Relaxed structures from a DFT study of Zn on Al's site at the inversion domain boundary of the type IDB* on (10-10) in AlN (P63mc)

They can include metastable forms and reference structures, such as a clean host or a free molecule. Learned potentials proposed many of the starting structures, and made any amorphous part.

A guest at one site (Al167N168Zn, charge -1), relaxed in r2SCAN:
336
Lattice="9.3213 0 0 0 9.9579 0 0 0 37.7299" pbc="T T T"
N 6.214 3.039 0.846
N 0 3.039 0.854
N 3.107 3.039 0.854
Al -0.001 4.939 0.869
Al 3.107 4.939 0.87
Al 6.214 4.938 0.867
N 0 8.018 0.857
N 3.107 8.018 0.857
N 6.214 8.018 0.854
Al 0 9.918 0.872
Al 3.106 9.918 0.872
Al 6.214 9.917 0.869
N 4.661 0.549 1.753
N 7.767 0.549 1.753
N 1.553 0.551 1.755
Al 4.663 2.449 1.758
Al 7.765 2.449 1.759
Al 1.553 2.451 1.767
N 1.553 5.53 1.75
N 4.662 5.53 1.751
N 7.766 5.53 1.751
Al 1.553 7.43 1.767
Al 4.662 7.429 1.765
Al 7.766 7.429 1.765
N 1.553 3.041 3.545
N 4.668 3.039 3.53
N 7.76 3.039 3.53
N 1.553 8.026 3.548
N 4.665 8.023 3.545
N 7.764 8.023 3.545
Al 1.553 4.941 3.562
Al 4.659 4.937 3.56
Al 7.769 4.937 3.56
Al 1.553 9.927 3.569
Al 4.659 9.925 3.566
Al 7.769 9.925 3.566
N 6.214 0.555 4.45
N 3.108 5.541 4.433
N 6.214 5.529 4.448
N 9.32 5.541 4.433
Al 3.109 7.429 4.446
Al 9.319 7.429 4.446
N -0.001 0.551 4.452
N 3.108 0.551 4.452
Al 3.114 2.454 4.455
Al 6.214 2.456 4.453
Al 9.315 2.454 4.455
Al 6.214 7.428 4.451
N 6.214 3.043 6.247
N 3.203 3.089 6.182
N 9.225 3.088 6.182
Al 3.11 4.938 6.249
Al 9.318 4.938 6.249
N 3.125 8.016 6.229
N 6.214 8.032 6.239
N 9.303 8.015 6.229
Al 6.214 4.929 6.259
Al 0.007 9.912 6.269
Al 3.1 9.912 6.269
Al 6.214 9.922 6.259
N 4.662 0.537 7.124
N 7.766 0.537 7.124
Zn 1.554 2.494 7.1
Al 4.656 2.464 7.109
Al 7.773 2.464 7.109
N 1.553 5.549 7.101
N 4.668 5.532 7.119
N 7.76 5.532 7.119
Al 4.664 7.441 7.11
Al 7.764 7.441 7.11
Al 1.553 7.484 7.115
N 1.553 0.374 7.165
Al 4.655 0.64 8.999
Al 7.773 0.64 8.999
Al 1.553 0.652 8.993
N 4.662 2.558 9.003
N 7.766 2.558 9.003
Al 1.553 5.606 8.978
Al 4.66 5.617 8.993
Al 7.768 5.617 8.993
N 1.553 7.525 9.007
N 4.662 7.539 8.998
N 7.767 7.539 8.998
N 1.553 2.526 9.115
N 3.114 0.046 9.884
N 9.314 0.046 9.884
N 6.214 0.055 9.875
Al 0.003 3.134 9.867
Al 3.104 3.134 9.867
Al 6.214 3.14 9.855
N 3.11 5.031 9.871
N 6.214 5.033 9.873
N 9.318 5.031 9.871
Al 0.002 8.122 9.854
Al 3.104 8.122 9.854
Al 6.214 8.125 9.853
Al 3.108 0.657 11.66
Al 6.214 0.654 11.661
Al 9.32 0.657 11.66
N 3.119 2.552 11.69
N 6.214 2.552 11.671
N 9.309 2.552 11.69
Al 0 5.63 11.655
Al 3.106 5.63 11.655
Al 6.214 5.633 11.658
N -0.001 7.527 11.668
N 3.108 7.527 11.668
N 6.214 7.53 11.665
Al 1.553 8.119 12.548
Al 4.66 8.119 12.549
Al 7.768 8.119 12.549
N 1.553 0.062 12.565
N 4.662 0.061 12.567
N 7.766 0.061 12.567
Al 1.553 3.137 12.55
Al 4.665 3.141 12.559
Al 7.763 3.141 12.559
N 1.553 5.039 12.561
N 4.662 5.043 12.564
N 7.766 5.043 12.564
Al 1.553 0.654 14.346
Al 4.661 0.654 14.348
Al 7.767 0.654 14.348
Al 1.553 5.632 14.343
Al 4.661 5.633 14.346
Al 7.767 5.633 14.346
N 1.553 2.553 14.362
N 4.664 2.554 14.366
N 7.764 2.554 14.366
N 1.553 7.532 14.357
N 4.661 7.532 14.358
N 7.767 7.532 14.358
Al 0 3.143 15.244
Al 3.107 3.143 15.244
Al 6.214 3.144 15.249
Al 0 8.122 15.242
Al 3.107 8.122 15.242
Al 6.214 8.123 15.243
N 0 0.064 15.254
N 3.107 0.064 15.254
N 6.214 0.064 15.256
N 0 5.043 15.253
N 3.107 5.043 15.253
N 6.214 5.044 15.255
Al 0 0.655 17.038
Al 3.107 0.655 17.038
Al 6.214 0.655 17.039
N 0 2.555 17.049
N 3.107 2.555 17.049
Al 0 5.634 17.037
Al 3.107 5.634 17.037
Al 6.214 5.634 17.038
N 0 7.534 17.046
N 3.107 7.534 17.046
N 6.214 7.534 17.047
N 6.214 2.555 17.052
N 1.553 0.065 17.943
N 4.66 0.065 17.944
N 7.768 0.065 17.944
Al 1.553 3.145 17.935
Al 4.66 3.145 17.936
Al 7.768 3.145 17.936
N 1.553 5.045 17.943
N 4.66 5.045 17.943
N 7.768 5.045 17.943
Al 1.553 8.124 17.934
Al 4.66 8.124 17.934
Al 7.768 8.124 17.934
Al 1.553 0.655 19.729
Al 4.66 0.655 19.73
Al 7.768 0.655 19.73
N 1.553 2.555 19.736
N 4.66 2.555 19.737
N 7.768 2.555 19.737
Al 1.553 5.634 19.729
Al 4.66 5.634 19.729
Al 7.768 5.634 19.729
N 1.553 7.534 19.735
N 4.66 7.534 19.736
N 7.768 7.534 19.736
N 0 0.066 20.632
N 3.107 0.066 20.632
N 6.214 0.066 20.632
Al 0 3.145 20.626
Al 3.107 3.145 20.626
Al 6.214 3.145 20.626
N 0 5.045 20.632
N 3.107 5.045 20.632
N 6.214 5.045 20.632
Al 0 8.124 20.625
Al 3.107 8.124 20.625
Al 6.214 8.124 20.625
Al 0 0.653 22.422
Al 3.107 0.653 22.422
Al 6.214 0.653 22.422
N 0 2.554 22.425
N 3.107 2.554 22.425
N 6.214 2.554 22.424
Al 0 5.632 22.422
Al 3.107 5.632 22.422
Al 6.214 5.632 22.422
N 0 7.533 22.424
N 3.107 7.533 22.424
N 6.214 7.533 22.424
N 1.553 0.065 23.32
N 4.66 0.065 23.32
N 7.767 0.065 23.32
Al 1.553 3.146 23.312
Al 4.66 3.146 23.312
Al 7.767 3.146 23.312
N 1.553 5.044 23.32
N 4.66 5.044 23.32
N 7.767 5.044 23.32
Al 1.553 8.125 23.312
Al 4.66 8.125 23.312
Al 7.767 8.125 23.312
Al 1.553 0.655 25.119
Al 4.66 0.655 25.119
Al 7.767 0.655 25.119
N 1.553 2.545 25.109
N 4.66 2.545 25.109
N 7.767 2.545 25.109
Al 1.553 5.634 25.119
Al 4.66 5.634 25.119
Al 7.767 5.634 25.119
N 1.553 7.524 25.109
N 4.66 7.524 25.109
N 7.767 7.524 25.109
N 0 0.071 25.983
N 3.107 0.071 25.983
N 6.214 0.071 25.983
Al 0 3.13 25.977
Al 3.107 3.13 25.977
Al 6.214 3.13 25.977
N 0 5.05 25.983
N 3.107 5.05 25.983
N 6.214 5.05 25.983
Al 0 8.109 25.977
Al 3.107 8.109 25.977
Al 6.214 8.109 25.977
N 0 3.029 27.856
N 3.107 3.029 27.856
N 6.214 3.029 27.856
Al 0 4.949 27.864
Al 3.107 4.949 27.864
Al 6.214 4.949 27.864
N 0 8.008 27.856
N 3.107 8.008 27.856
N 6.214 8.008 27.856
Al 0 9.928 27.864
Al 3.107 9.928 27.864
Al 6.214 9.928 27.864
N 1.553 0.555 28.73
N 4.66 0.555 28.73
N 7.767 0.555 28.73
Al 1.553 2.445 28.722
Al 4.66 2.445 28.722
Al 7.767 2.445 28.722
N 1.553 5.534 28.73
N 4.66 5.534 28.73
N 7.767 5.534 28.73
Al 1.553 7.424 28.723
Al 4.66 7.424 28.723
Al 7.767 7.424 28.723
N 1.553 3.037 30.519
N 4.66 3.037 30.519
N 7.767 3.037 30.519
Al 1.553 4.934 30.53
Al 4.66 4.934 30.53
Al 7.767 4.934 30.53
N 1.553 8.015 30.519
N 4.66 8.015 30.519
N 7.767 8.015 30.519
Al 1.553 9.913 30.53
Al 4.66 9.913 30.53
Al 7.767 9.913 30.53
N 0 0.547 31.415
N 3.107 0.547 31.415
N 6.214 0.547 31.416
Al 0 2.448 31.419
Al 3.107 2.448 31.419
Al 6.214 2.448 31.419
N 0 5.526 31.415
N 3.107 5.526 31.415
N 6.214 5.526 31.415
Al 0 7.427 31.42
Al 3.107 7.427 31.42
Al 6.214 7.427 31.42
N 0 3.036 33.207
N 3.107 3.036 33.207
N 6.214 3.036 33.207
Al 0 4.936 33.216
Al 3.107 4.936 33.216
Al 6.214 4.936 33.216
N 0 8.015 33.208
N 3.107 8.015 33.208
N 6.214 8.015 33.208
Al 0 9.915 33.217
Al 3.107 9.915 33.217
Al 6.214 9.915 33.217
N 1.553 0.547 34.104
N 4.66 0.547 34.104
N 7.768 0.547 34.104
Al 1.553 2.447 34.112
Al 4.66 2.447 34.111
Al 7.768 2.447 34.111
N 1.553 5.526 34.104
N 4.66 5.526 34.103
N 7.768 5.526 34.103
Al 1.553 7.426 34.113
Al 4.66 7.426 34.112
Al 7.768 7.426 34.112
N 1.553 3.037 35.895
N 4.659 3.037 35.894
N 7.768 3.037 35.894
Al 1.553 4.937 35.908
Al 4.66 4.937 35.907
Al 7.768 4.937 35.907
N 1.553 8.016 35.897
N 4.66 8.016 35.897
N 7.768 8.016 35.897
Al 1.553 9.916 35.908
Al 4.66 9.916 35.908
Al 7.768 9.916 35.908
N 0 0.548 36.794
N 3.107 0.548 36.794
N 6.214 0.548 36.792
Al 0 2.448 36.803
Al 3.106 2.448 36.803
Al 6.214 2.447 36.799
N -0.001 5.527 36.792
N 3.107 5.527 36.792
N 6.214 5.528 36.791
Al 0 7.427 36.805
Al 3.107 7.427 36.805
Al 6.214 7.427 36.803

A guest at one site (Al167N168Zn, charge -1), relaxed in r2SCAN:
336
Lattice="9.3213 0 0 0 9.9579 0 0 0 37.7299" pbc="T T T"
N 0 3.035 0.858
N 3.108 3.037 0.854
N 6.212 3.037 0.854
Al 0 4.935 0.871
Al 3.107 4.935 0.869
Al 6.214 4.935 0.869
N 0 8.016 0.855
N 3.109 8.013 0.853
N 6.211 8.013 0.853
Al 0 9.918 0.87
Al 3.11 9.913 0.861
Al 6.21 9.913 0.861
N 1.565 0.545 1.733
N 4.66 0.546 1.75
N 7.756 0.545 1.733
N 1.555 5.528 1.75
N 7.766 5.528 1.75
Al 1.555 2.442 1.767
Al 4.66 2.446 1.764
Al 7.766 2.442 1.767
N 4.66 5.525 1.755
Al 1.554 7.428 1.764
Al 4.66 7.425 1.765
Al 7.767 7.428 1.764
N 1.563 3.047 3.544
N 4.66 3.037 3.548
N 7.757 3.047 3.544
N 1.555 8.014 3.544
N 4.66 8.016 3.548
N 7.766 8.014 3.544
Al 1.555 4.938 3.558
Al 4.66 4.938 3.563
Al 7.765 4.938 3.558
Al 1.545 9.922 3.553
Al 4.66 9.918 3.56
Al 7.775 9.922 3.553
N 0 0.59 4.325
N 3.108 0.545 4.443
N 6.213 0.545 4.443
Al 0 2.441 4.443
Al 3.105 2.442 4.449
Al 6.216 2.442 4.449
N 0 5.512 4.433
N 3.108 5.53 4.449
N 6.212 5.53 4.449
Al 3.103 7.428 4.449
Al 6.217 7.428 4.449
Al 0 7.417 4.452
N 0 3.052 6.241
N 3.113 3.05 6.237
N 6.207 3.05 6.237
N 0 7.885 6.237
N 3.108 8.017 6.241
N 6.213 8.017 6.241
Zn 0 9.898 6.247
Al 0 4.947 6.255
Al 3.109 4.931 6.256
Al 6.211 4.931 6.256
Al 3.101 9.913 6.258
Al 6.22 9.913 6.258
N 4.66 0.529 7.115
Al 1.555 2.445 7.111
Al 4.66 2.445 7.103
Al 7.766 2.445 7.111
N 1.565 5.499 7.132
N 4.66 5.523 7.123
N 7.755 5.499 7.132
Al 1.548 7.43 7.107
Al 4.66 7.443 7.108
Al 7.772 7.43 7.107
N 1.644 0.57 7.171
N 7.676 0.57 7.171
Al 1.562 0.65 9.001
Al 4.66 0.633 8.99
Al 7.759 0.65 9.001
N 1.55 2.58 9.013
N 4.66 2.557 8.995
N 7.771 2.58 9.013
Al 1.556 5.612 8.998
Al 4.66 5.623 8.996
Al 7.765 5.612 8.998
N 1.556 7.533 9.001
N 4.66 7.543 8.998
N 7.764 7.533 9.001
Al 0 8.129 9.844
N 0 0.06 9.88
N 3.113 0.057 9.892
N 6.207 0.057 9.892
Al 3.108 3.145 9.854
Al 6.213 3.145 9.854
Al 0 3.153 9.861
N 0 5.042 9.882
N 3.113 5.036 9.88
N 6.208 5.036 9.88
Al 3.105 8.128 9.854
Al 6.216 8.128 9.854
Al 0 0.659 11.66
Al 3.11 0.659 11.666
Al 6.211 0.659 11.666
N 0 2.556 11.675
N 3.109 2.557 11.671
N 6.212 2.557 11.671
Al 0 5.642 11.661
Al 3.108 5.638 11.662
Al 6.213 5.638 11.662
N 0 7.538 11.666
N 3.107 7.534 11.669
N 6.213 7.534 11.669
Al 1.553 8.126 12.549
Al 7.768 8.126 12.549
N 1.553 0.068 12.568
N 4.66 0.067 12.574
N 7.767 0.068 12.567
Al 1.554 3.145 12.551
Al 4.66 3.146 12.554
Al 7.767 3.145 12.551
N 1.553 5.047 12.565
N 4.66 5.046 12.568
N 7.767 5.047 12.565
Al 4.66 8.125 12.552
Al 1.553 0.659 14.349
Al 7.767 0.659 14.349
Al 1.553 5.638 14.347
Al 4.66 5.638 14.349
Al 7.767 5.638 14.347
Al 4.66 0.659 14.353
N 1.554 2.558 14.36
N 4.66 2.558 14.361
N 7.767 2.558 14.36
N 1.553 7.537 14.357
N 4.66 7.537 14.359
N 7.767 7.537 14.357
Al 0 3.148 15.244
Al 3.106 3.148 15.245
Al 6.214 3.148 15.245
Al 0 8.127 15.243
Al 3.106 8.127 15.244
Al 6.214 8.127 15.244
N 0 0.069 15.255
N 3.106 0.069 15.257
N 6.215 0.069 15.257
N 0 5.048 15.254
N 3.106 5.048 15.255
N 6.214 5.048 15.255
Al 0 0.659 17.039
Al 3.106 0.659 17.04
Al 6.214 0.659 17.04
N 0 2.558 17.047
N 3.107 2.558 17.048
N 6.214 2.558 17.048
Al 0 5.637 17.038
Al 3.107 5.638 17.039
Al 6.214 5.638 17.039
N 0 7.537 17.047
N 3.107 7.537 17.047
N 6.214 7.537 17.047
N 1.553 0.069 17.944
N 4.66 0.069 17.944
N 7.768 0.069 17.944
Al 1.553 3.148 17.936
Al 4.66 3.148 17.936
Al 7.768 3.148 17.936
N 1.553 5.048 17.943
N 4.66 5.048 17.943
N 7.768 5.048 17.943
Al 1.553 8.127 17.935
Al 4.66 8.127 17.935
Al 7.768 8.127 17.935
Al 1.553 0.657 19.731
Al 4.66 0.657 19.731
Al 7.767 0.657 19.731
N 1.553 2.557 19.736
N 4.66 2.557 19.736
N 7.767 2.557 19.736
Al 1.553 5.636 19.73
Al 4.66 5.636 19.73
Al 7.767 5.636 19.73
N 1.553 7.536 19.735
N 4.66 7.536 19.735
N 7.767 7.536 19.735
N 0 0.067 20.632
N 3.107 0.067 20.632
N 6.214 0.067 20.632
Al 0 3.147 20.626
Al 3.107 3.147 20.626
Al 6.214 3.147 20.626
N 0 5.046 20.632
N 3.107 5.046 20.631
N 6.214 5.046 20.631
Al 0 8.126 20.626
Al 3.107 8.126 20.626
Al 6.214 8.126 20.626
Al 0 0.654 22.423
Al 3.107 0.654 22.423
Al 6.214 0.654 22.423
N 0 2.555 22.424
N 3.107 2.555 22.424
N 6.214 2.555 22.424
Al 0 5.633 22.423
Al 3.107 5.633 22.423
Al 6.214 5.633 22.423
N 0 7.534 22.424
N 3.107 7.534 22.424
N 6.214 7.534 22.424
N 1.553 0.065 23.32
N 4.66 0.065 23.32
N 7.767 0.065 23.32
Al 1.553 3.147 23.313
Al 4.66 3.147 23.313
Al 7.767 3.147 23.313
N 1.553 5.044 23.32
N 4.66 5.044 23.32
N 7.767 5.044 23.32
Al 1.553 8.126 23.312
Al 4.66 8.126 23.312
Al 7.767 8.126 23.312
Al 1.553 0.655 25.12
Al 4.66 0.655 25.12
Al 7.767 0.655 25.12
N 1.553 2.545 25.109
N 4.66 2.545 25.109
N 7.767 2.545 25.109
Al 1.553 5.634 25.12
Al 4.66 5.634 25.12
Al 7.767 5.634 25.12
N 1.553 7.524 25.109
N 4.66 7.524 25.109
N 7.767 7.524 25.109
N 0 0.071 25.983
N 3.107 0.071 25.983
N 6.214 0.071 25.983
Al 0 3.129 25.978
Al 3.107 3.129 25.978
Al 6.214 3.129 25.978
N 0 5.05 25.983
N 3.107 5.05 25.983
N 6.214 5.05 25.983
Al 0 8.108 25.977
Al 3.107 8.108 25.977
Al 6.214 8.108 25.977
N 0 3.027 27.855
N 3.107 3.027 27.855
N 6.214 3.027 27.855
Al 0 4.948 27.865
Al 3.107 4.948 27.865
Al 6.214 4.948 27.865
N 0 8.006 27.855
N 3.107 8.006 27.855
N 6.214 8.006 27.855
Al 0 9.927 27.865
Al 3.107 9.927 27.865
Al 6.214 9.927 27.865
N 1.553 0.554 28.729
N 4.66 0.554 28.729
N 7.767 0.554 28.729
Al 1.553 2.444 28.723
Al 4.66 2.444 28.723
Al 7.767 2.444 28.723
N 1.553 5.533 28.73
N 4.66 5.533 28.73
N 7.767 5.533 28.73
Al 1.553 7.423 28.723
Al 4.66 7.423 28.723
Al 7.767 7.423 28.723
N 1.553 3.035 30.518
N 4.66 3.035 30.519
N 7.768 3.035 30.518
Al 1.553 4.932 30.53
Al 4.66 4.932 30.53
Al 7.768 4.932 30.53
N 1.553 8.014 30.518
N 4.66 8.014 30.518
N 7.768 8.014 30.518
Al 1.553 9.911 30.53
Al 4.66 9.911 30.53
Al 7.768 9.911 30.53
N 0 0.545 31.414
N 3.106 0.545 31.413
N 6.214 0.545 31.413
Al 0 2.446 31.42
Al 3.107 2.446 31.419
Al 6.214 2.446 31.419
N 0 5.524 31.415
N 3.107 5.524 31.415
N 6.214 5.524 31.415
Al 0 7.425 31.42
Al 3.107 7.425 31.419
Al 6.214 7.425 31.419
N 0 3.034 33.207
N 3.106 3.034 33.207
N 6.214 3.034 33.207
Al 0 4.933 33.217
Al 3.106 4.933 33.217
Al 6.214 4.933 33.217
N 0 8.013 33.207
N 3.106 8.013 33.206
N 6.214 8.013 33.206
Al 0 9.913 33.216
Al 3.106 9.912 33.215
Al 6.214 9.912 33.215
N 1.553 0.544 34.102
N 4.66 0.545 34.099
N 7.767 0.544 34.102
Al 1.553 2.444 34.113
Al 4.66 2.444 34.111
Al 7.768 2.444 34.113
N 1.553 5.523 34.104
N 4.66 5.523 34.102
N 7.767 5.523 34.104
Al 1.553 7.423 34.113
Al 4.66 7.423 34.111
Al 7.767 7.423 34.113
N 1.553 3.034 35.897
N 4.66 3.035 35.894
N 7.768 3.034 35.897
Al 1.553 4.934 35.908
Al 4.66 4.934 35.907
Al 7.768 4.934 35.908
N 1.553 8.013 35.896
N 4.66 8.012 35.894
N 7.767 8.013 35.896
Al 1.553 9.913 35.907
Al 4.66 9.912 35.901
Al 7.767 9.913 35.907
N 0 0.545 36.789
N 3.11 0.545 36.785
N 6.211 0.545 36.785
Al 0 2.444 36.806
Al 3.107 2.445 36.804
Al 6.213 2.445 36.804
N 0 5.524 36.793
N 3.107 5.524 36.792
N 6.213 5.524 36.792
Al 0 7.425 36.805
Al 3.107 7.423 36.803
Al 6.213 7.423 36.803

A guest at one site (Al167N168Zn, charge -1), relaxed in r2SCAN:
336
Lattice="9.3213 0 0 0 9.9579 0 0 0 37.7299" pbc="T T T"
N 3.114 3.042 0.84
N 6.206 3.042 0.84
N -0.001 3.044 0.854
Al -0.001 4.942 0.872
Al 3.104 4.939 0.871
Al 6.215 4.939 0.871
N -0.001 8.029 0.858
N 3.11 8.026 0.856
N 6.21 8.026 0.856
Al -0.001 9.929 0.875
Al 3.106 9.927 0.871
Al 6.214 9.927 0.871
N 1.552 5.543 1.747
N 7.767 5.543 1.747
N 1.555 0.554 1.755
N 4.66 0.558 1.757
N 7.764 0.554 1.755
Al 1.559 2.461 1.771
Al 4.66 2.462 1.767
Al 7.761 2.461 1.771
N 4.66 5.532 1.759
Al 1.555 7.433 1.761
Al 4.66 7.433 1.766
Al 7.765 7.433 1.761
N 1.645 3.086 3.499
N 7.674 3.086 3.499
N 1.567 8.01 3.546
N 7.753 8.01 3.546
N 4.66 3.041 3.559
Al 1.554 4.941 3.559
Al 4.66 4.937 3.565
Al 7.766 4.941 3.559
N 4.66 8.029 3.552
Al 1.548 9.918 3.563
Al 4.66 9.932 3.562
Al 7.772 9.917 3.563
Al 3.098 2.457 4.44
Al 6.222 2.457 4.44
Al -0.001 7.45 4.448
Al 3.109 7.43 4.447
Al 6.21 7.43 4.447
N -0.001 0.413 4.457
N 3.107 0.553 4.455
N 6.213 0.553 4.455
Zn -0.001 2.436 4.452
N -0.001 5.547 4.455
N 3.113 5.543 4.459
N 6.206 5.543 4.459
Al 3.104 4.937 6.25
Al 6.215 4.937 6.25
N 3.109 8.034 6.248
N 6.211 8.034 6.248
Al -0.001 9.91 6.249
N 3.107 3.048 6.253
N 6.213 3.048 6.253
Al -0.001 4.937 6.256
N -0.001 8.015 6.265
Al 3.103 9.924 6.25
Al 6.217 9.924 6.25
N -0.001 3.092 6.374
N 1.554 0.536 7.13
N 4.66 0.542 7.125
N 7.766 0.537 7.13
Al 1.545 2.464 7.117
Al 4.66 2.463 7.109
Al 7.774 2.464 7.117
N 1.563 5.535 7.124
N 4.66 5.521 7.124
N 7.757 5.535 7.124
Al 1.555 7.443 7.112
Al 4.66 7.441 7.108
Al 7.764 7.443 7.112
Al 1.555 0.636 8.998
Al 4.66 0.638 8.995
Al 7.765 0.636 8.998
N 1.563 2.548 9.02
N 7.757 2.548 9.02
N 4.66 2.557 9.004
Al 1.554 5.616 8.991
Al 4.66 5.615 8.993
Al 7.765 5.616 8.991
N 1.554 7.538 9.007
N 4.66 7.535 9.001
N 7.765 7.538 9.007
Al -0.001 3.137 9.847
N 3.11 0.05 9.878
N 6.21 0.049 9.878
N -0.001 0.051 9.878
Al 3.108 3.14 9.859
Al 6.211 3.14 9.859
N -0.001 5.03 9.871
N 3.107 5.031 9.876
N 6.212 5.031 9.876
Al -0.001 8.121 9.855
Al 3.108 8.12 9.856
Al 6.212 8.12 9.856
Al -0.001 0.655 11.659
Al 3.107 0.653 11.661
Al 6.212 0.653 11.661
N 3.109 2.55 11.673
N 6.211 2.55 11.673
N -0.001 2.551 11.668
Al -0.001 5.63 11.656
Al 3.107 5.631 11.66
Al 6.213 5.631 11.66
N -0.001 7.527 11.667
N 3.107 7.528 11.668
N 6.212 7.528 11.668
Al 1.552 3.139 12.55
Al 7.767 3.139 12.55
Al 1.552 8.118 12.55
Al 7.767 8.118 12.55
N 1.553 0.061 12.563
N 4.66 0.06 12.565
N 7.767 0.061 12.563
Al 4.66 3.139 12.555
N 1.553 5.04 12.562
N 4.66 5.04 12.564
N 7.767 5.04 12.562
Al 4.66 8.118 12.552
Al 1.553 0.652 14.347
Al 4.66 0.652 14.348
Al 7.767 0.653 14.347
Al 1.552 5.631 14.346
Al 4.66 5.632 14.348
Al 7.767 5.631 14.346
N 1.553 2.552 14.357
N 4.66 2.552 14.36
N 7.767 2.552 14.357
N 1.553 7.531 14.356
N 4.66 7.531 14.357
N 7.767 7.531 14.356
Al -0.001 3.142 15.243
Al 3.106 3.142 15.244
Al 6.214 3.142 15.244
Al -0.001 8.121 15.243
Al 3.106 8.121 15.243
Al 6.214 8.121 15.243
N -0.001 0.063 15.252
N 3.106 0.063 15.252
N 6.214 0.063 15.252
N -0.001 5.042 15.251
N 3.106 5.042 15.252
N 6.214 5.042 15.252
Al -0.001 0.653 17.038
Al 3.106 0.653 17.038
Al 6.213 0.653 17.038
N -0.001 2.553 17.045
N 3.106 2.553 17.046
N 6.214 2.553 17.046
Al -0.001 5.632 17.038
Al 3.106 5.632 17.038
Al 6.213 5.632 17.038
N -0.001 7.532 17.045
N 3.106 7.532 17.045
N 6.213 7.532 17.045
N 1.552 0.064 17.941
N 4.66 0.064 17.941
N 7.767 0.064 17.941
Al 1.552 3.143 17.935
Al 4.66 3.143 17.935
Al 7.767 3.143 17.935
N 1.552 5.043 17.941
N 4.66 5.043 17.94
N 7.767 5.043 17.941
Al 1.553 8.122 17.935
Al 4.66 8.122 17.935
Al 7.767 8.122 17.935
Al 1.553 0.653 19.73
Al 4.66 0.653 19.73
Al 7.767 0.653 19.73
N 1.553 2.553 19.733
N 4.66 2.553 19.733
N 7.767 2.553 19.733
Al 1.553 5.632 19.73
Al 4.66 5.632 19.73
Al 7.767 5.632 19.73
N 1.553 7.532 19.733
N 4.66 7.532 19.733
N 7.767 7.532 19.733
N -0.001 0.064 20.629
N 3.106 0.064 20.629
N 6.213 0.064 20.629
Al -0.001 3.143 20.626
Al 3.106 3.143 20.626
Al 6.213 3.143 20.626
N -0.001 5.043 20.629
N 3.106 5.043 20.629
N 6.213 5.043 20.629
Al -0.001 8.122 20.626
Al 3.106 8.122 20.626
Al 6.213 8.122 20.626
Al -0.001 0.651 22.423
Al 3.106 0.651 22.422
Al 6.213 0.651 22.422
N -0.001 2.552 22.422
N 3.106 2.552 22.422
N 6.213 2.552 22.422
Al -0.001 5.63 22.422
Al 3.106 5.63 22.422
Al 6.213 5.63 22.422
N -0.001 7.531 22.422
N 3.106 7.531 22.422
N 6.213 7.531 22.422
N 1.553 0.062 23.318
N 4.66 0.062 23.318
N 7.767 0.062 23.318
Al 1.553 3.144 23.312
Al 4.66 3.144 23.312
Al 7.767 3.144 23.312
N 1.553 5.041 23.318
N 4.66 5.041 23.318
N 7.767 5.041 23.318
Al 1.553 8.123 23.312
Al 4.66 8.123 23.312
Al 7.767 8.123 23.312
Al 1.553 0.653 25.119
Al 4.66 0.653 25.119
Al 7.767 0.653 25.119
N 1.553 2.543 25.107
N 4.66 2.543 25.107
N 7.767 2.543 25.107
Al 1.553 5.632 25.119
Al 4.66 5.632 25.119
Al 7.767 5.632 25.119
N 1.553 7.522 25.107
N 4.66 7.522 25.107
N 7.767 7.522 25.107
N -0.001 0.069 25.981
N 3.106 0.069 25.981
N 6.213 0.069 25.981
Al -0.001 3.128 25.977
Al 3.106 3.128 25.977
Al 6.213 3.128 25.977
N -0.001 5.048 25.981
N 3.106 5.048 25.981
N 6.213 5.048 25.981
Al -0.001 8.106 25.978
Al 3.106 8.106 25.978
Al 6.213 8.106 25.978
N -0.001 3.027 27.853
N 3.106 3.027 27.853
N 6.213 3.027 27.853
Al -0.001 4.947 27.865
Al 3.106 4.947 27.865
Al 6.213 4.947 27.865
N -0.001 8.006 27.854
N 3.106 8.006 27.854
N 6.213 8.006 27.854
Al -0.001 9.926 27.865
Al 3.106 9.926 27.865
Al 6.213 9.926 27.865
N 1.553 0.554 28.727
N 4.66 0.554 28.728
N 7.767 0.554 28.727
Al 1.553 2.444 28.723
Al 4.66 2.444 28.723
Al 7.767 2.444 28.723
N 1.553 5.533 28.728
N 4.66 5.533 28.728
N 7.767 5.533 28.728
Al 1.553 7.423 28.723
Al 4.66 7.423 28.724
Al 7.767 7.423 28.723
N 1.552 3.037 30.516
N 4.66 3.037 30.516
N 7.767 3.037 30.516
Al 1.553 4.934 30.53
Al 4.66 4.934 30.53
Al 7.767 4.934 30.53
N 1.552 8.015 30.517
N 4.66 8.015 30.517
N 7.767 8.015 30.517
Al 1.552 9.913 30.53
Al 4.66 9.913 30.53
Al 7.767 9.913 30.53
N -0.001 0.548 31.413
N 3.106 0.548 31.413
N 6.214 0.548 31.413
Al -0.001 2.449 31.419
Al 3.106 2.449 31.419
Al 6.214 2.449 31.419
N -0.001 5.527 31.414
N 3.106 5.527 31.413
N 6.213 5.527 31.413
Al -0.001 7.428 31.421
Al 3.106 7.428 31.42
Al 6.214 7.428 31.42
N -0.001 3.038 33.204
N 3.105 3.038 33.203
N 6.214 3.038 33.203
Al -0.001 4.938 33.218
Al 3.106 4.938 33.217
Al 6.214 4.938 33.217
N -0.001 8.017 33.207
N 3.106 8.017 33.206
N 6.214 8.017 33.206
Al -0.001 9.917 33.218
Al 3.106 9.917 33.217
Al 6.214 9.917 33.217
N 1.553 0.55 34.102
N 4.66 0.549 34.1
N 7.767 0.55 34.102
Al 1.552 2.45 34.112
Al 4.66 2.449 34.108
Al 7.767 2.45 34.112
N 1.553 5.529 34.102
N 4.66 5.529 34.101
N 7.767 5.529 34.102
Al 1.553 7.429 34.115
Al 4.66 7.428 34.113
Al 7.767 7.429 34.115
N 1.552 3.041 35.893
N 4.66 3.041 35.885
N 7.767 3.041 35.893
Al 1.553 4.941 35.91
Al 4.66 4.94 35.908
Al 7.767 4.941 35.91
N 1.553 8.02 35.897
N 4.66 8.02 35.894
N 7.767 8.02 35.897
Al 1.552 9.92 35.91
Al 4.66 9.919 35.907
Al 7.767 9.92 35.91
N -0.001 0.553 36.793
N 3.107 0.552 36.79
N 6.212 0.552 36.79
Al -0.001 2.454 36.807
Al 3.109 2.452 36.799
Al 6.211 2.452 36.799
N -0.001 5.533 36.792
N 3.107 5.533 36.792
N 6.212 5.533 36.792
Al -0.001 7.432 36.808
Al 3.107 7.432 36.805
Al 6.212 7.432 36.805
